Relaxed crystal structures

Rb2Bi2S3F2 (C2/m), relaxed in r2SCAN+rVV10:
{"group": "C2/m", "cell": {"a": 13.874, "b": 4.009, "c": 9.618, "beta": 123.65}, "sites": [["Rb", "4i", 0.0872, 0, 0.4032], ["Bi", "4i", 0.3264, 0, 0.9051], ["S", "2a", 0, 0, 0], ["S", "4i", 0.3392, 0, 0.2223], ["F", "4i", 0.3113, 0, 0.663]]}

Rb2S2 (Immm), relaxed in r2SCAN+rVV10:
{"group": "Immm", "cell": {"a": 4.943, "b": 8.585, "c": 6.855}, "sites": [["Rb", "4g", 0, 0.273, 0], ["S", "4i", 0, 0, 0.3453]]}

RbBiS2 (C2/c), relaxed in r2SCAN+rVV10:
{"group": "C2/c", "cell": {"a": 9.016, "b": 9.335, "c": 7.155, "beta": 121.3}, "sites": [["Rb", "4e", 0, 0.6324, 0.25], ["Bi", "4e", 0, 0.0856, 0.25], ["S", "8f", 0.2036, 0.9128, 0.2154]]}

RbBiS2 (C2/c), relaxed in r2SCAN:
{"group": "C2/c", "cell": {"a": 9.085, "b": 9.625, "c": 7.198, "beta": 121.3}, "sites": [["Rb", "4e", 0, 0.6352, 0.25], ["Bi", "4e", 0, 0.0809, 0.25], ["S", "8f", 0.2023, 0.9148, 0.2146]]}

RbBiSF2 (C2/m), relaxed in r2SCAN+rVV10:
{"group": "C2/m", "cell": {"a": 14.764, "b": 3.9, "c": 9.741, "beta": 127.72}, "sites": [["Rb", "4i", 0.0955, 0, 0.414], ["Bi", "4i", 0.3321, 0, 0.9274], ["S", "4i", 0.3334, 0, 0.224], ["F", "4i", 0.3269, 0, 0.6898], ["F", "4i", 0.9441, 0, 0.0706]]}

RbS3 (C2), relaxed in r2SCAN+rVV10:
{"group": "C2", "cell": {"a": 6.74, "b": 6.982, "c": 10.157, "beta": 96.25}, "sites": [["Rb", "4c", 0.6499, 0.966, 0.3166], ["S", "4c", 0.1449, 0.9865, 0.3644], ["S", "4c", 0.1854, 0.9014, 0.176], ["S", "4c", 0.1512, 0.12, 0.0406]]}

Rb2S5 (C2), relaxed in r2SCAN+rVV10:
{"group": "C2", "cell": {"a": 7.006, "b": 7.086, "c": 8.536, "beta": 94.02}, "sites": [["Rb", "4c", 0.6905, 0.853, 0.2967], ["S", "4c", 0.1801, 0.8393, 0.3231], ["S", "4c", 0.2252, 0.9122, 0.0963], ["S", "2a", 0, 0.072, 0]]}

Rb2S5 (C2), relaxed in r2SCAN+rVV10:
{"group": "C2", "cell": {"a": 18.17, "b": 4.774, "c": 4.879, "beta": 92.72}, "sites": [["Rb", "4c", 0.1546, 0, 0.6506], ["S", "2a", 0, 0.2186, 0], ["S", "4c", 0.0621, 0.4675, 0.2728], ["S", "4c", 0.1673, 0.5066, 0.1394]]}

RbS2 (C2), relaxed in r2SCAN+rVV10:
{"group": "C2", "cell": {"a": 9.961, "b": 8.077, "c": 5.448, "beta": 126.02}, "sites": [["Rb", "2a", 0, 0.63, 0], ["Rb", "2b", 0, 0.9371, 0.5], ["S", "4c", 0.2535, 0.0318, 0.2585], ["S", "4c", 0.1047, 0.2295, 0.0026]]}

Rb2BiS2F (P-3m1), relaxed in r2SCAN+rVV10:
{"group": "P-3m1", "cell": {"a": 4.102, "c": 10.794}, "sites": [["Bi", "1a", 0, 0, 0], ["S", "2d", "1/3", "2/3", 0.1457], ["Rb", "2d", "1/3", "2/3", 0.6429], ["F", "1b", 0, 0, 0.5]]}

RbF3 (R-3m), relaxed in r2SCAN:
{"group": "R-3m", "cell": {"a": 5.038, "c": 9.001}, "sites": [["Rb", "3a", 0, 0, 0], ["F", "3b", 0, 0, 0.5], ["F", "6c", 0, 0, 0.3093]]}

RbF2 (I4/mmm), relaxed in r2SCAN:
{"group": "I4/mmm", "cell": {"a": 3.859, "c": 15.908}, "sites": [["Rb", "4e", 0, 0, 0.3556], ["F", "4e", 0, 0, 0.1821], ["F", "4e", 0, 0, 0.0522]]}

Rb3F5 (P4/mmm), relaxed in r2SCAN:
{"group": "P4/mmm", "cell": {"a": 3.906, "c": 11.172}, "sites": [["Rb", "2h", 0.5, 0.5, 0.2237], ["Rb", "1b", 0, 0, 0.5], ["F", "1d", 0.5, 0.5, 0.5], ["F", "2g", 0, 0, 0.2586], ["F", "2g", 0, 0, 0.0726]]}

RbF2 (I4/mmm), relaxed in r2SCAN+rVV10:
{"group": "I4/mmm", "cell": {"a": 3.815, "c": 15.721}, "sites": [["Rb", "4e", 0, 0, 0.3573], ["F", "4e", 0, 0, 0.1836], ["F", "4e", 0, 0, 0.0531]]}

RbF2 (I4/mmm), relaxed in r2SCAN+rVV10:
{"group": "I4/mmm", "cell": {"a": 3.845, "c": 7.556}, "sites": [["Rb", "2a", 0, 0, 0], ["F", "4e", 0, 0, 0.3711]]}

RbF2 (C2/m), relaxed in r2SCAN+rVV10:
{"group": "C2/m", "cell": {"a": 6.757, "b": 4.633, "c": 6.924, "beta": 98.02}, "sites": [["Rb", "4i", 0.3664, 0, 0.216], ["F", "2a", 0, 0, 0], ["F", "2c", 0, 0, 0.5], ["F", "4i", 0.7559, 0, 0.3894]]}
